Relaxed structures from a DFT study of As substituting for Si at the (101) twin boundary in C54 TiSi2

They can include metastable forms and reference structures, such as a clean host or a free molecule. Learned potentials proposed many of the starting structures, and made any amorphous part.

A slab (112 Si and 56 Ti atoms), relaxed in r2SCAN with the first 20 atoms held:
168
Lattice="8.228 4.885 0 -8.228 4.885 0 0 0 39.89" pbc="T T F"
Ti 1.039 1.684 16.907
Ti -5.15 4.126 16.907
Ti 3.078 4.126 16.907
Ti 1.039 6.569 16.907
Si 2.454 2.659 18.899
Ti -3.07 2.854 18.903
Si -0.406 2.855 18.904
Si -6.565 5.101 18.899
Si 1.663 5.101 18.899
Si -3.705 5.297 18.904
Ti -1.041 5.296 18.903
Si 4.523 5.297 18.904
Ti 7.187 5.296 18.903
Si 2.454 7.544 18.899
Ti -3.07 7.739 18.903
Si -0.406 7.74 18.904
Ti 1.041 1.681 20.889
Ti -5.151 4.123 20.889
Ti 3.077 4.123 20.889
Ti 1.041 6.566 20.889
Si -5.646 5.58 6.353
Si -0.524 5.703 6.38
Si 2.74 6.171 6.447
Si 1.499 8.293 6.443
Si -0.332 0.768 6.492
Si -3.636 3.206 6.52
Ti -1.066 3.205 6.527
Ti -3.055 5.625 6.485
Ti 5.254 5.639 6.506
Ti -1.062 8.101 6.499
Si 4.588 3.207 6.57
Si 1.329 4.149 6.588
Ti 1.052 1.946 8.393
Ti -5.145 4.311 8.507
Ti 3.104 4.379 8.471
Si -4.457 6.784 8.482
Si -1.767 6.78 8.542
Ti 1.043 6.761 8.468
Si 0.306 9.248 8.55
Si -1.735 1.894 8.569
Si -2.361 4.349 8.563
Si 5.911 4.338 8.57
Si 3.882 6.788 8.594
Si 0.2 4.334 8.694
Ti -1.028 0.617 10.64
Ti -3.079 3.07 10.637
Si 2.377 3.102 10.587
Ti 5.148 3.064 10.622
Si -3.832 5.519 10.615
Ti -1.033 5.509 10.629
Si 1.763 5.537 10.613
Si -6.487 5.552 10.574
Si -0.293 7.946 10.629
Si 2.359 7.974 10.617
Si -0.297 3.043 10.684
Si 4.426 5.503 10.651
Si -2.361 1.794 12.706
Si 0.324 1.79 12.72
Si -4.42 4.241 12.692
Si -1.752 4.241 12.707
Ti 1.036 4.235 12.7
Si 3.802 4.234 12.7
Si 6.481 4.234 12.705
Ti -5.146 6.682 12.694
Si -2.371 6.684 12.701
Si 0.312 6.679 12.703
Ti 3.089 6.68 12.704
Ti 1.031 9.126 12.693
Si -0.305 0.518 14.772
Si 1.764 2.948 14.793
Si -3.811 2.966 14.766
Ti -1.029 2.961 14.774
Si 4.42 2.964 14.767
Si -5.87 5.389 14.788
Ti -3.082 5.405 14.773
Si -0.304 5.406 14.767
Si 2.357 5.389 14.791
Ti 5.145 5.405 14.773
Ti -1.03 7.845 14.774
Si 1.759 7.832 14.787
Si -1.757 1.69 16.837
Si -2.355 4.133 16.836
Si 5.874 4.132 16.836
Si -1.757 6.575 16.837
Si 0.293 4.123 16.862
Si -4.403 6.565 16.863
Si 3.825 6.566 16.862
Si 0.293 9.008 16.864
Si 0.291 4.122 20.943
Si -4.402 6.564 20.943
Si 3.826 6.564 20.943
Si 0.292 9.007 20.944
Si -1.757 1.69 20.972
Si -2.355 4.133 20.973
Si 5.874 4.133 20.972
Si -1.755 6.575 20.973
Si -0.304 0.525 23.037
Si 1.76 2.938 23.003
Si -3.805 2.968 23.038
Ti -1.029 2.966 23.038
Si 4.423 2.967 23.037
Si -5.87 5.382 23.004
Ti -3.079 5.409 23.04
Si -0.304 5.411 23.039
Si 2.356 5.382 23.003
Ti 5.147 5.407 23.038
Si 1.761 7.824 23.004
Ti -1.03 7.852 23.039
Si -2.359 1.808 25.111
Si 0.312 1.789 25.108
Si -4.42 4.231 25.109
Si -1.748 4.249 25.116
Ti 1.033 4.229 25.085
Si 3.804 4.228 25.103
Si 6.482 4.25 25.118
Ti -5.142 6.67 25.085
Si -2.362 6.692 25.119
Si 0.309 6.675 25.109
Ti 3.086 6.671 25.083
Ti 1.032 9.115 25.085
Ti -1.032 0.634 27.207
Ti -3.076 3.072 27.202
Si -0.306 3.071 27.183
Si 2.369 3.053 27.174
Ti 5.146 3.078 27.212
Si -6.484 5.503 27.174
Si -3.803 5.515 27.187
Ti -1.023 5.52 27.204
Si 1.754 5.499 27.166
Si 4.439 5.511 27.162
Si 2.361 7.945 27.165
Si -0.309 7.963 27.192
Ti -5.152 4.336 29.248
Si 0.311 4.332 29.241
Ti 3.087 4.332 29.244
Ti 1.037 6.783 29.239
Si 3.81 6.758 29.2
Si -1.735 1.934 29.303
Ti 1.033 1.886 29.259
Si -2.345 4.374 29.282
Si 5.847 4.387 29.315
Si -4.406 6.777 29.269
Si -1.753 6.816 29.286
Si 0.287 9.226 29.275
Si -3.911 3.165 31.182
Si 1.796 3.165 31.311
Si -5.869 5.611 31.332
Si -0.237 5.633 31.307
Si 2.371 5.605 31.31
Si 1.744 8.057 31.322
Si -0.334 0.713 31.404
Ti -1.005 3.199 31.417
Si 4.436 3.19 31.372
Ti -3.058 5.596 31.428
Ti -1.053 8.03 31.415
Ti 5.158 5.659 31.478
Si 0.486 2.045 33.298
Si -2.771 2.932 33.282
Ti 3.036 2.031 33.396
Ti -7.104 4.462 33.414
Ti 1.108 4.476 33.363
Si 3.701 4.466 33.383
Si 0.465 6.944 33.441
Ti 3.056 6.907 33.355
Si -4.591 4.52 33.493
Si -1.389 4.95 33.451
Si -2.675 7.016 33.566
Si -1.229 8.802 33.884

A slab (1 As, 111 Si and 56 Ti atoms), relaxed in r2SCAN with the first 20 atoms held:
168
Lattice="8.228 4.885 0 -8.228 4.885 0 0 0 39.89" pbc="T T F"
Ti 1.039 1.684 16.907
Ti -5.15 4.126 16.907
Ti 3.078 4.126 16.907
Ti 1.039 6.569 16.907
Si 2.454 2.659 18.899
Ti -3.07 2.854 18.903
Si -0.406 2.855 18.904
Si -6.565 5.101 18.899
Si 1.663 5.101 18.899
Si -3.705 5.297 18.904
Ti -1.041 5.296 18.903
Si 4.523 5.297 18.904
Ti 7.187 5.296 18.903
Si 2.454 7.544 18.899
Ti -3.07 7.739 18.903
Si -0.406 7.74 18.904
Ti 1.041 1.681 20.889
Ti -5.151 4.123 20.889
Ti 3.077 4.123 20.889
Ti 1.041 6.566 20.889
Si -5.646 5.581 6.353
Si -0.524 5.703 6.38
Si 2.74 6.171 6.446
Si 1.499 8.294 6.443
Si -0.332 0.769 6.492
Si -3.635 3.206 6.52
Ti -1.066 3.205 6.527
Ti -3.055 5.625 6.485
Ti 5.254 5.64 6.506
Ti -1.061 8.102 6.498
Si 4.588 3.207 6.57
Si 1.329 4.15 6.588
Ti 1.052 1.946 8.393
Ti -5.145 4.312 8.507
Ti 3.104 4.38 8.471
Si -4.457 6.784 8.482
Si -1.767 6.78 8.542
Ti 1.044 6.762 8.468
Si 0.306 9.248 8.549
Si -1.735 1.894 8.569
Si -2.361 4.349 8.562
Si 5.911 4.338 8.57
Si 3.882 6.788 8.594
Si 0.201 4.335 8.693
Ti -1.028 0.617 10.64
Ti -3.079 3.071 10.637
Si 2.377 3.103 10.587
Ti 5.148 3.065 10.622
Si -3.832 5.519 10.615
Ti -1.033 5.509 10.629
Si 1.763 5.537 10.613
Si -6.487 5.553 10.574
Si -0.293 7.947 10.628
Si 2.359 7.974 10.616
Si -0.297 3.044 10.683
Si 4.426 5.503 10.651
Si -2.361 1.794 12.706
Si 0.324 1.79 12.72
Si -4.42 4.242 12.692
Si -1.752 4.242 12.707
Ti 1.036 4.235 12.7
Si 3.802 4.234 12.7
Si 6.481 4.234 12.705
Ti -5.146 6.682 12.694
Si -2.371 6.685 12.701
Si 0.313 6.679 12.703
Ti 3.089 6.681 12.704
Ti 1.031 9.127 12.692
Si -0.305 0.518 14.772
Si 1.764 2.948 14.793
Si -3.811 2.966 14.767
Ti -1.029 2.961 14.774
Si 4.42 2.964 14.767
Si -5.87 5.389 14.788
Ti -3.082 5.405 14.773
Si -0.304 5.407 14.767
Si 2.357 5.389 14.791
Ti 5.145 5.405 14.773
Ti -1.03 7.845 14.774
Si 1.76 7.832 14.787
Si -1.758 1.69 16.837
Si -2.354 4.133 16.836
Si 5.874 4.132 16.836
Si -1.757 6.575 16.837
Si 0.293 4.123 16.862
Si -4.403 6.565 16.863
Si 3.825 6.566 16.862
Si 0.293 9.008 16.864
Si 0.291 4.121 20.943
Si -4.402 6.564 20.944
Si 3.826 6.564 20.943
Si 0.291 9.007 20.944
Si -1.756 1.691 20.973
Si -2.355 4.133 20.973
Si 5.874 4.133 20.973
Si -1.756 6.575 20.972
Si -0.306 0.526 23.038
Si 1.76 2.939 23.004
Si -3.807 2.969 23.038
Ti -1.031 2.967 23.04
Si 4.422 2.968 23.038
Si -5.872 5.382 23.004
Ti -3.081 5.409 23.04
Si -0.305 5.41 23.037
Si 2.357 5.381 23.004
Ti 5.146 5.409 23.038
Si 1.761 7.825 23.003
Ti -1.03 7.85 23.038
Si -2.363 1.808 25.115
Si 0.311 1.789 25.107
Si -4.42 4.232 25.108
Ti 1.031 4.228 25.083
Si 3.804 4.231 25.108
Si -1.748 4.251 25.12
Si 6.475 4.252 25.112
Ti -5.142 6.672 25.084
Si -2.363 6.694 25.118
Si 0.313 6.67 25.103
Ti 3.085 6.672 25.084
Ti 1.031 9.114 25.083
Ti -1.033 0.63 27.203
Ti -3.084 3.079 27.205
Si -0.306 3.074 27.181
Si 2.369 3.059 27.169
Ti 5.15 3.077 27.21
Si -6.473 5.501 27.165
Si -3.8 5.521 27.186
Ti -1.03 5.523 27.215
Si 1.748 5.495 27.171
Si 4.427 5.514 27.181
Si 2.365 7.941 27.167
Si -0.323 7.952 27.162
Ti 1.032 1.89 29.249
Ti -5.15 4.339 29.239
Ti 3.078 4.332 29.25
Si -4.406 6.782 29.248
Ti 1.032 6.773 29.242
Si 3.803 6.774 29.236
Si 0.308 9.197 29.194
Si -1.761 1.935 29.281
Si 0.291 4.333 29.267
Si -2.358 4.383 29.292
Si 5.851 4.385 29.305
Si -1.731 6.835 29.331
Si -0.214 0.703 31.185
Si -3.864 3.187 31.295
Si 1.764 3.172 31.33
Si 4.415 3.198 31.332
Si -5.868 5.621 31.312
Si 2.326 5.612 31.307
Si 1.741 8.053 31.313
Ti -1.044 3.147 31.419
Ti -3.064 5.612 31.438
Si -0.296 5.625 31.363
Ti 5.134 5.662 31.424
Ti -1.073 8.085 31.536
Si -4.625 4.448 33.344
Si 3.664 4.48 33.299
Si 6.903 5.426 33.309
Ti 3.086 2.001 33.372
Ti -7.17 4.473 33.354
Ti 1.102 4.477 33.393
Si 0.406 6.913 33.393
Ti 2.999 6.9 33.371
Si 0.55 2.084 33.495
Si -2.736 2.544 33.474
Si -1.405 4.555 33.57
As -2.547 6.658 33.762

A slab (1 As, 111 Si and 56 Ti atoms), relaxed in r2SCAN with the first 20 atoms held:
168
Lattice="8.228 4.885 0 -8.228 4.885 0 0 0 39.89" pbc="T T F"
Ti 1.039 1.684 16.907
Ti -5.15 4.126 16.907
Ti 3.078 4.126 16.907
Ti 1.039 6.569 16.907
Si 2.454 2.659 18.899
Ti -3.07 2.854 18.903
Si -0.406 2.855 18.904
Si -6.565 5.101 18.899
Si 1.663 5.101 18.899
Si -3.705 5.297 18.904
Ti -1.041 5.296 18.903
Si 4.523 5.297 18.904
Ti 7.187 5.296 18.903
Si 2.454 7.544 18.899
Ti -3.07 7.739 18.903
Si -0.406 7.74 18.904
Ti 1.041 1.681 20.889
Ti -5.151 4.123 20.889
Ti 3.077 4.123 20.889
Ti 1.041 6.566 20.889
Si -5.646 5.58 6.354
Si -0.524 5.703 6.38
Si 2.739 6.17 6.446
Si 1.499 8.293 6.443
Si -0.333 0.769 6.492
Si -3.635 3.206 6.52
Ti -1.066 3.205 6.527
Ti -3.054 5.625 6.485
Ti 5.254 5.64 6.506
Ti -1.061 8.102 6.498
Si 4.588 3.207 6.57
Si 1.329 4.149 6.588
Ti 1.052 1.946 8.393
Ti -5.145 4.312 8.507
Ti 3.104 4.38 8.471
Si -4.457 6.784 8.482
Si -1.767 6.78 8.542
Ti 1.043 6.762 8.468
Si 0.306 9.248 8.549
Si -1.735 1.894 8.569
Si -2.361 4.349 8.562
Si 5.911 4.338 8.57
Si 3.882 6.788 8.593
Si 0.201 4.335 8.693
Ti -1.028 0.617 10.64
Ti -3.079 3.071 10.637
Si 2.377 3.103 10.587
Ti 5.148 3.065 10.622
Si -3.832 5.519 10.615
Ti -1.033 5.509 10.629
Si 1.763 5.537 10.613
Si -6.487 5.552 10.574
Si -0.293 7.947 10.628
Si 2.359 7.974 10.617
Si -0.297 3.044 10.683
Si 4.426 5.503 10.651
Si -2.361 1.794 12.706
Si 0.324 1.79 12.72
Si -4.42 4.241 12.692
Si -1.752 4.242 12.707
Ti 1.036 4.235 12.7
Si 3.802 4.234 12.7
Si 6.481 4.234 12.705
Ti -5.146 6.682 12.694
Si -2.371 6.685 12.701
Si 0.312 6.679 12.702
Ti 3.089 6.68 12.704
Ti 1.031 9.127 12.692
Si -0.305 0.518 14.772
Si 1.764 2.948 14.793
Si -3.811 2.966 14.766
Ti -1.029 2.961 14.774
Si 4.42 2.964 14.767
Si -5.87 5.389 14.788
Ti -3.082 5.405 14.773
Si -0.304 5.407 14.767
Si 2.357 5.389 14.791
Ti 5.145 5.405 14.773
Ti -1.03 7.845 14.774
Si 1.76 7.832 14.787
Si -1.758 1.69 16.837
Si -2.354 4.133 16.836
Si 5.874 4.132 16.836
Si -1.756 6.575 16.837
Si 0.293 4.123 16.862
Si -4.403 6.565 16.863
Si 3.825 6.566 16.862
Si 0.293 9.008 16.864
Si 0.292 4.121 20.943
Si -4.402 6.564 20.943
Si 3.826 6.563 20.943
Si 0.292 9.007 20.942
Si -1.756 1.69 20.973
Si -2.354 4.132 20.973
Si 5.874 4.133 20.973
Si -1.756 6.575 20.973
Si -0.305 0.525 23.036
Si 1.762 2.94 23.004
Si -3.805 2.967 23.037
Ti -1.03 2.965 23.039
Si 4.423 2.968 23.038
Si -5.872 5.382 23.003
Ti -3.081 5.407 23.038
Si -0.304 5.41 23.037
Si 2.359 5.382 23.005
Ti 5.149 5.409 23.04
Si 1.761 7.824 23.004
Ti -1.029 7.851 23.038
Si -2.363 1.808 25.119
Si 0.312 1.788 25.102
Si -4.424 4.227 25.103
Ti 1.033 4.231 25.085
Si 3.809 4.232 25.107
Si -1.747 4.25 25.116
Si 6.481 4.251 25.116
Ti -5.142 6.672 25.083
Si -2.359 6.694 25.111
Si 0.311 6.674 25.107
Ti 3.084 6.671 25.088
Ti 1.033 9.112 25.086
Ti -1.021 0.633 27.209
Ti -3.078 3.077 27.216
Si -0.314 3.068 27.173
Si 2.36 3.062 27.163
Ti 5.148 3.076 27.2
Si -6.475 5.501 27.165
Si -3.789 5.511 27.158
Ti -1.028 5.515 27.206
Si 1.75 5.512 27.174
Si 4.423 5.517 27.188
Si 2.371 7.941 27.176
Si -0.303 7.955 27.18
Ti 1.04 1.891 29.242
Ti -5.137 4.332 29.245
Si 0.298 4.314 29.224
Ti 3.071 4.339 29.248
Si -4.428 6.76 29.195
Si 0.317 9.21 29.246
Si -1.742 1.945 29.298
Si -2.383 4.391 29.3
Si 5.874 4.398 29.276
Ti 1.019 6.755 29.282
Si 3.827 6.779 29.273
Si -1.779 6.856 29.254
Si 4.331 3.169 31.176
Si -0.228 0.743 31.324
Si 1.774 3.154 31.333
Si -5.853 5.589 31.313
Si 2.441 5.598 31.341
Si 1.819 8.037 31.327
Si -3.765 3.191 31.382
Ti 5.191 5.593 31.443
Ti -3.078 5.666 31.447
Ti -0.991 8.069 31.414
Ti -1.041 3.154 31.462
As -0.359 5.602 31.486
Ti 3.094 2 33.346
Si -2.758 7.824 33.284
Si -4.502 4.45 33.388
Ti -7.1 4.469 33.361
Ti 1.116 4.459 33.411
Ti 3.052 6.904 33.404
Si 0.521 6.963 33.444
Si 0.521 2.028 33.467
Si 3.638 4.502 33.505
Si 6.859 4.923 33.478
Si -2.669 2.11 33.592
Si -1.128 3.728 34.082

A slab (112 Si and 56 Ti atoms), relaxed in r2SCAN with the first 20 atoms held:
168
Lattice="8.228 4.885 0 -8.228 4.885 0 0 0 39.89" pbc="T T F"
Ti 1.039 1.684 16.907
Ti -5.15 4.126 16.907
Ti 3.078 4.126 16.907
Ti 1.039 6.569 16.907
Si 2.454 2.659 18.899
Ti -3.07 2.854 18.903
Si -0.406 2.855 18.904
Si -6.565 5.101 18.899
Si 1.663 5.101 18.899
Si -3.705 5.297 18.904
Ti -1.041 5.296 18.903
Si 4.523 5.297 18.904
Ti 7.187 5.296 18.903
Si 2.454 7.544 18.899
Ti -3.07 7.739 18.903
Si -0.406 7.74 18.904
Ti 1.041 1.681 20.889
Ti -5.151 4.123 20.889
Ti 3.077 4.123 20.889
Ti 1.041 6.566 20.889
Si -5.646 5.579 6.352
Si -0.524 5.703 6.38
Si 2.74 6.171 6.446
Si 1.499 8.293 6.443
Si -0.332 0.769 6.491
Si -3.636 3.207 6.519
Ti -1.066 3.205 6.527
Ti -3.054 5.625 6.484
Ti 5.254 5.64 6.506
Ti -1.062 8.102 6.498
Si 4.588 3.207 6.57
Si 1.329 4.149 6.588
Ti 1.052 1.946 8.393
Ti -5.146 4.312 8.507
Ti 3.104 4.38 8.471
Si -4.457 6.784 8.482
Si -1.767 6.78 8.542
Ti 1.043 6.762 8.468
Si 0.306 9.248 8.549
Si -1.735 1.894 8.569
Si -2.361 4.349 8.562
Si 5.911 4.338 8.569
Si 3.882 6.788 8.593
Si 0.201 4.335 8.693
Ti -1.028 0.617 10.64
Ti -3.079 3.071 10.636
Si 2.377 3.103 10.587
Ti 5.148 3.065 10.622
Si -3.832 5.519 10.614
Ti -1.033 5.509 10.629
Si 1.763 5.537 10.613
Si -6.487 5.553 10.573
Si -0.293 7.947 10.628
Si 2.359 7.974 10.616
Si -0.297 3.044 10.683
Si 4.426 5.503 10.651
Si -2.361 1.795 12.706
Si 0.324 1.79 12.72
Si -4.42 4.242 12.692
Si -1.752 4.242 12.707
Ti 1.036 4.235 12.7
Si 3.802 4.235 12.7
Si 6.481 4.234 12.704
Ti -5.146 6.682 12.694
Si -2.371 6.685 12.7
Si 0.312 6.679 12.702
Ti 3.089 6.681 12.704
Ti 1.031 9.127 12.692
Si -0.305 0.518 14.772
Si 1.763 2.948 14.793
Si -3.811 2.966 14.766
Ti -1.029 2.961 14.774
Si 4.42 2.964 14.767
Si -5.87 5.389 14.787
Ti -3.082 5.405 14.773
Si -0.304 5.407 14.767
Si 2.357 5.389 14.791
Ti 5.145 5.405 14.773
Ti -1.03 7.845 14.774
Si 1.759 7.832 14.787
Si -1.758 1.69 16.837
Si -2.354 4.133 16.836
Si 5.874 4.132 16.836
Si -1.756 6.575 16.837
Si 0.293 4.123 16.862
Si -4.403 6.565 16.863
Si 3.825 6.566 16.862
Si 0.293 9.008 16.864
Si 0.292 4.122 20.943
Si -4.402 6.564 20.943
Si 3.826 6.564 20.943
Si 0.291 9.007 20.943
Si -1.755 1.69 20.973
Si -2.354 4.132 20.972
Si 5.873 4.133 20.973
Si -1.757 6.575 20.973
Si -0.304 0.526 23.039
Si 1.761 2.939 23.004
Si -3.805 2.966 23.037
Ti -1.03 2.966 23.039
Si 4.423 2.967 23.039
Si -5.872 5.381 23.003
Ti -3.081 5.407 23.038
Si -0.304 5.41 23.038
Si 2.358 5.381 23.004
Ti 5.148 5.408 23.04
Si 1.761 7.823 23.004
Ti -1.029 7.85 23.038
Si -2.362 1.806 25.119
Si 0.309 1.789 25.109
Si -4.424 4.226 25.103
Si -1.746 4.248 25.118
Ti 1.032 4.229 25.085
Si 3.807 4.23 25.109
Si 6.48 4.248 25.116
Ti -5.142 6.67 25.083
Si -2.359 6.692 25.111
Si 0.312 6.673 25.108
Ti 3.085 6.669 25.085
Ti 1.033 9.113 25.085
Ti -1.024 0.633 27.204
Ti -3.082 3.076 27.212
Si -0.309 3.076 27.192
Si 2.361 3.058 27.165
Ti 5.152 3.07 27.202
Si -6.474 5.497 27.166
Si -3.789 5.509 27.162
Ti -1.032 5.517 27.207
Si 1.744 5.502 27.174
Si 4.425 5.513 27.187
Si 2.369 7.936 27.174
Si -0.306 7.954 27.184
Ti 1.037 1.896 29.239
Ti -5.141 4.33 29.244
Ti 3.076 4.334 29.248
Si -4.418 6.756 29.199
Si 0.311 9.215 29.241
Si -1.753 1.929 29.286
Si 0.287 4.338 29.275
Si -2.381 4.385 29.316
Si 5.882 4.372 29.282
Si -1.735 6.817 29.303
Ti 1.033 6.769 29.259
Si 3.821 6.775 29.269
Si 4.317 3.162 31.182
Si -0.238 0.745 31.308
Si 1.744 3.169 31.322
Si -5.857 5.603 31.311
Si 2.359 5.609 31.332
Si 1.796 8.048 31.311
Ti -1.053 3.143 31.415
Si -3.792 3.187 31.372
Si -0.334 5.595 31.404
Ti 5.17 5.593 31.428
Ti -1.006 8.081 31.416
Ti -3.069 5.657 31.479
Si 0.486 6.928 33.299
Si -2.772 7.815 33.283
Ti 3.056 2.02 33.356
Si 0.464 2.056 33.44
Ti -7.12 4.473 33.364
Si -4.527 4.463 33.383
Ti 1.122 4.46 33.414
Ti 3.036 6.913 33.395
Si 3.635 4.517 33.493
Si 6.838 4.946 33.453
Si -2.676 2.127 33.565
Si -1.229 3.913 33.885
